Relaxed surfaces of Y2PdAu (Fm-3m)

Miller indices refer to the conventional cell with roughly a = 7.1 Å. A slab's termination, or an adsorbate's site, needn't be the most stable one. Unless it was free, the lattice is the bulk crystal's, which may come from another functional.

A (110) slab (3 Au, 3 Pd and 6 Y atoms), relaxed in RPBE:
12
Lattice="5.0881 0 0 0 7.1956 0 0 0 20.3881" pbc="T T F"
Y 2.544 1.79 7.678
Y 2.544 5.405 7.678
Au 0 3.598 7.789
Pd 0 0 7.931
Au 2.544 0 10.194
Y 0 1.799 10.194
Pd 2.544 3.598 10.194
Y 0 5.396 10.194
Pd 0 0 12.457
Au 0 3.598 12.599
Y 2.544 1.79 12.71
Y 2.544 5.405 12.71

A (110) slab with H added as an adsorbate (3 Au, 1 H, 3 Pd and 6 Y atoms), relaxed in RPBE with the first 8 atoms held:
13
Lattice="5.0881 0 0 0 7.1956 0 0 0 20.3881" pbc="T T F"
Y 2.544 1.79 6.428
Y 2.544 5.405 6.428
Au 0 3.598 6.539
Pd 0 0 6.681
Au 2.544 0 8.944
Y 0 1.799 8.944
Pd 2.544 3.598 8.944
Y 0 5.396 8.944
Pd 0 0 11.103
Au 0 3.598 11.326
Y 2.544 1.724 11.566
Y 2.544 5.472 11.566
H 2.544 0 12.878

A (110) slab with H added as an adsorbate (3 Au, 1 H, 3 Pd and 6 Y atoms), relaxed in RPBE with the first 8 atoms held:
13
Lattice="5.0881 0 0 0 7.1956 0 0 0 20.3881" pbc="T T F"
Y 2.544 1.79 6.428
Y 2.544 5.405 6.428
Au 0 3.598 6.539
Pd 0 0 6.681
Au 2.544 0 8.944
Y 0 1.799 8.944
Pd 2.544 3.598 8.944
Y 0 5.396 8.944
Au 5.066 3.596 11.321
Pd 5.044 7.195 11.3
Y 2.52 1.759 11.489
Y 2.519 5.432 11.486
H 3.422 7.191 12.512

A (110) slab with CO added as an adsorbate (3 Au, 1 C, 1 O, 3 Pd and 6 Y atoms), relaxed in RPBE with the first 8 atoms held:
14
Lattice="5.0881 0 0 0 7.1956 0 0 0 20.3881" pbc="T T F"
Y 2.544 1.79 6.428
Y 2.544 5.405 6.428
Au 0 3.598 6.539
Pd 0 0 6.681
Au 2.544 0 8.944
Y 0 1.799 8.944
Pd 2.544 3.598 8.944
Y 0 5.396 8.944
Au 0.013 3.612 11.297
Pd 0.102 7.127 11.304
Y 2.601 5.405 11.537
Y 2.511 1.768 11.664
C 3.647 7.078 12.783
O 3.574 0.905 13.52

A (110) slab with CO added as an adsorbate (3 Au, 1 C, 1 O, 3 Pd and 6 Y atoms), relaxed in RPBE with the first 8 atoms held:
14
Lattice="5.0881 0 0 0 7.1956 0 0 0 20.3881" pbc="T T F"
Y 2.544 1.79 6.428
Y 2.544 5.405 6.428
Au 0 3.598 6.539
Pd 0 0 6.681
Au 2.544 0 8.944
Y 0 1.799 8.944
Pd 2.544 3.598 8.944
Y 0 5.396 8.944
Pd 0 7.156 11.166
Au 0 3.598 11.313
Y 2.544 1.757 11.643
Y 2.544 5.433 11.585
C 2.544 7.066 13.253
O 2.544 0.923 13.874

A (110) slab with CO added as an adsorbate (3 Au, 1 C, 1 O, 3 Pd and 6 Y atoms), relaxed in RPBE with the first 8 atoms held:
14
Lattice="5.0881 0 0 0 7.1956 0 0 0 20.3881" pbc="T T F"
Y 2.544 1.79 6.428
Y 2.544 5.405 6.428
Au 0 3.598 6.539
Pd 0 0 6.681
Au 2.544 0 8.944
Y 0 1.799 8.944
Pd 2.544 3.598 8.944
Y 0 5.396 8.944
Au 0 3.598 11.309
Y 2.544 1.8 11.468
Y 2.544 5.394 11.467
Pd 0 7.194 11.612
C 0 0.003 13.55
O 0 0 14.718
